Relaxed structures: Cmcm NbB(111) on C2/m NbSb2(20-1)

4 cells of NbB(111) on 3 of NbSb2(20-1), with [31-4] along [132]; the film is strained by +0.3% and −2.9% in the plane and +0.6% along its normal. The learned potential PET-MAD placed the film on the substrate, for up to three pairs of terminations. DFT then relaxed up to 6 Å on each side of the interface, with the rest of the substrate held and the rest of the film rigid, and the same atoms of each slab alone.

The interface (48 B, 66 Nb and 36 Sb atoms), relaxed in r2SCAN+rVV10:
150
Lattice="-5.4868 -7.3045 0 5.4868 -7.3045 0 0 0 40.32" pbc="T T F"
Sb -3.663 -8.088 6.716
Sb -0.005 -8.088 6.716
Sb 3.653 -8.088 6.716
Sb -0.005 -12.195 6.966
Sb -1.833 -4.891 6.966
Sb 1.825 -4.891 6.966
Nb -1.836 -10.085 7.787
Nb 1.821 -10.085 7.787
Nb -0.007 -2.781 7.787
Nb -0.005 -14.484 8.884
Nb -1.834 -7.18 8.884
Nb 1.824 -7.18 8.884
Sb -3.664 -5.094 9.431
Sb -0.006 -5.094 9.431
Sb 3.652 -5.094 9.431
Sb -3.662 -9.25 9.816
Sb -0.004 -9.25 9.816
Sb 3.654 -9.25 9.816
Sb -1.829 -7.352 11.792
Sb 1.829 -7.352 11.792
Sb 0 -0.048 11.792
Sb -1.829 -11.511 12.112
Sb 1.829 -11.511 12.112
Sb 0 -4.207 12.112
Nb -3.658 -9.428 12.747
Nb 0 -9.428 12.747
Nb 3.658 -9.428 12.747
Nb -3.658 -6.495 13.9
Nb 0 -6.495 13.9
Nb 3.658 -6.495 13.9
Sb 0 -11.717 14.535
Sb -1.829 -4.412 14.535
Sb 1.829 -4.412 14.535
Sb -1.829 -8.571 14.855
Sb 1.829 -8.571 14.855
Sb 0 -1.267 14.855
Sb -3.645 -6.684 16.843
Sb 0.015 -6.685 16.934
Sb 3.634 -6.684 16.856
Sb -0.049 -10.873 17.173
Sb -1.793 -3.625 17.264
Sb 1.798 -3.631 17.296
Nb -1.885 -8.792 17.723
Nb 1.877 -8.79 17.755
Nb -0.003 -1.467 17.812
Nb -0.043 -13.162 18.896
Nb -1.734 -5.83 19.187
Nb 1.794 -5.827 19.298
Sb -0.054 -8.226 19.636
Sb 1.77 -11.145 19.666
Sb -1.871 -10.989 19.849
Sb 3.672 -7.914 19.845
Sb -3.65 -7.835 19.8
Sb -0.017 -3.544 19.942
Nb -0.947 -13.105 21.86
B 0.949 -11.499 21.911
B 2.252 -6.023 21.882
Nb -3.64 -9.531 22.033
B -1.818 -7.911 22.021
Nb -2.259 -3.978 22.044
B -0.479 -2.405 22.035
Nb 0.461 -7.596 22.123
Nb -3.702 -6.52 22.412
Nb -0.944 -10.158 22.494
Nb 0.432 -4.732 22.541
Nb 3.168 -8.345 22.569
B -1.365 -6.278 22.638
B 1.42 -9.905 22.686
B 2.78 -4.471 22.702
B 0.042 -0.826 22.669
B -1.448 -11.97 24.033
B -4.197 -8.299 24.041
B 2.656 -10.133 24.085
B -0.093 -6.475 24.101
Nb 0.868 -11.719 24.229
Nb -1.877 -8.068 24.279
Nb 2.251 -6.233 24.251
Nb -0.494 -2.597 24.291
Nb 0.822 -8.77 24.73
Nb 4.943 -6.941 24.686
Nb -1.924 -5.12 24.699
Nb 2.205 -3.292 24.703
B -0.959 -10.346 24.893
B 3.16 -8.527 24.928
B -3.704 -6.695 24.865
B 0.41 -4.87 24.915
B 0.299 -10.561 26.265
B 4.413 -8.718 26.28
B -2.448 -6.893 26.276
B 1.675 -5.075 26.275
Nb -1.479 -12.135 26.456
Nb 2.633 -10.315 26.477
Nb -4.223 -8.477 26.461
Nb -0.105 -6.653 26.48
Nb 1.21 -12.836 26.932
Nb -1.534 -9.184 26.932
Nb 2.581 -7.358 26.932
Nb -0.162 -3.706 26.932
B 0.802 -8.951 27.124
B 4.917 -7.125 27.124
B -1.941 -5.299 27.124
B 2.174 -3.473 27.124
B -2.054 -10.972 28.486
B 2.061 -9.146 28.486
B -4.798 -7.32 28.486
B -0.683 -5.494 28.486
Nb 0.281 -10.736 28.68
Nb -2.462 -7.084 28.68
Nb 1.653 -5.258 28.68
Nb -1.091 -1.605 28.68
Nb 0.227 -7.781 29.148
Nb 4.342 -5.955 29.148
Nb -2.516 -4.128 29.148
Nb 1.599 -2.302 29.148
B 1.19 -13.022 29.338
B -1.553 -9.37 29.338
B 2.562 -7.543 29.338
B -0.182 -3.891 29.338
B -0.293 -9.566 30.707
B 3.822 -7.739 30.707
B -3.036 -5.913 30.707
B 1.079 -4.087 30.707
Nb -2.072 -11.148 30.917
Nb 2.043 -9.322 30.917
Nb -4.816 -7.496 30.917
Nb -0.701 -5.67 30.917
Nb 0.622 -11.838 31.346
Nb -2.121 -8.186 31.346
Nb 1.994 -6.36 31.346
Nb -0.75 -2.707 31.346
B 0.217 -7.946 31.566
B 4.332 -6.12 31.566
B -2.526 -4.294 31.566
B 1.589 -2.468 31.566
B 0.11 -13.625 33.022
B -2.634 -9.973 33.022
B 1.481 -8.147 33.022
B -1.262 -4.495 33.022
Nb -0.29 -9.729 33.053
Nb 3.825 -7.902 33.053
Nb -3.034 -6.076 33.053
Nb 1.081 -4.25 33.053
Nb -1.689 -12.299 33.583
Nb 2.426 -10.473 33.583
Nb -4.433 -8.647 33.583
Nb -0.318 -6.821 33.583
B 0.608 -11.98 33.669
B -2.136 -8.327 33.669
B 1.979 -6.501 33.669
B -0.764 -2.849 33.669

The strained slab of Cmcm NbB(111) alone (48 B and 48 Nb atoms), relaxed in r2SCAN+rVV10:
96
Lattice="-5.4868 -7.3045 0 5.4868 -7.3045 0 0 0 25.6" pbc="T T F"
Nb -0.936 -13.088 7.022
B 0.871 -11.561 6.952
Nb -3.679 -9.435 7.022
B -1.872 -7.909 6.952
Nb 0.436 -7.609 7.022
B 2.243 -6.083 6.952
Nb -2.307 -3.957 7.022
B -0.5 -2.431 6.952
Nb -0.976 -10.163 7.554
B 1.373 -9.925 7.568
Nb 3.139 -8.337 7.554
Nb -3.72 -6.511 7.554
B -1.37 -6.273 7.568
Nb 0.395 -4.685 7.554
B 2.745 -4.447 7.568
B 0.001 -0.794 7.568
B -1.48 -11.967 9.047
B 2.635 -10.14 9.047
B -4.224 -8.314 9.047
B -0.109 -6.488 9.047
Nb 0.849 -11.718 9.258
Nb -1.894 -8.066 9.258
Nb 2.221 -6.239 9.258
Nb -0.522 -2.587 9.258
Nb 0.809 -8.769 9.682
Nb 4.924 -6.943 9.682
Nb -1.935 -5.117 9.682
Nb 2.18 -3.291 9.682
B -0.979 -10.351 9.904
B 3.136 -8.525 9.904
B -3.722 -6.699 9.904
B 0.393 -4.873 9.904
B 0.281 -10.552 11.267
B 4.396 -8.726 11.268
B -2.462 -6.899 11.268
B 1.653 -5.073 11.268
Nb -1.495 -12.14 11.455
Nb 2.62 -10.314 11.455
Nb -4.239 -8.488 11.455
Nb -0.124 -6.662 11.455
Nb 1.192 -12.846 11.924
Nb -1.551 -9.193 11.924
Nb 2.564 -7.367 11.924
Nb -0.18 -3.715 11.924
B 0.785 -8.96 12.117
B 4.9 -7.134 12.117
B -1.959 -5.308 12.117
B 2.156 -3.482 12.117
B -2.072 -10.981 13.479
B 2.043 -9.155 13.479
B -4.815 -7.329 13.479
B -0.7 -5.503 13.479
Nb 0.264 -10.745 13.672
Nb -2.48 -7.093 13.672
Nb 1.635 -5.267 13.672
Nb -1.108 -1.615 13.672
Nb 0.21 -7.79 14.14
Nb 4.325 -5.964 14.14
Nb -2.534 -4.138 14.14
Nb 1.581 -2.311 14.14
B 1.173 -13.031 14.331
B -1.571 -9.379 14.331
B 2.544 -7.553 14.331
B -0.199 -3.9 14.331
B -0.31 -9.575 15.7
B 3.805 -7.749 15.7
B -3.053 -5.923 15.7
B 1.062 -4.096 15.7
Nb -2.09 -11.157 15.91
Nb 2.025 -9.331 15.91
Nb -4.833 -7.505 15.91
Nb -0.718 -5.679 15.91
Nb 0.604 -11.847 16.339
Nb -2.139 -8.195 16.339
Nb 1.976 -6.369 16.339
Nb -0.767 -2.717 16.339
B 0.199 -7.955 16.559
B 4.314 -6.129 16.559
B -2.544 -4.303 16.559
B 1.571 -2.477 16.559
B 0.092 -13.635 18.015
B -2.651 -9.982 18.015
Nb -0.308 -9.738 18.046
B 1.464 -8.156 18.015
Nb 3.807 -7.912 18.046
Nb -3.051 -6.086 18.046
B -1.279 -4.504 18.015
Nb 1.064 -4.26 18.046
Nb -1.707 -12.308 18.575
Nb 2.408 -10.482 18.575
Nb -4.45 -8.656 18.575
Nb -0.335 -6.83 18.575
B 0.59 -11.989 18.662
B -2.153 -8.336 18.662
B 1.962 -6.51 18.662
B -0.782 -2.858 18.662
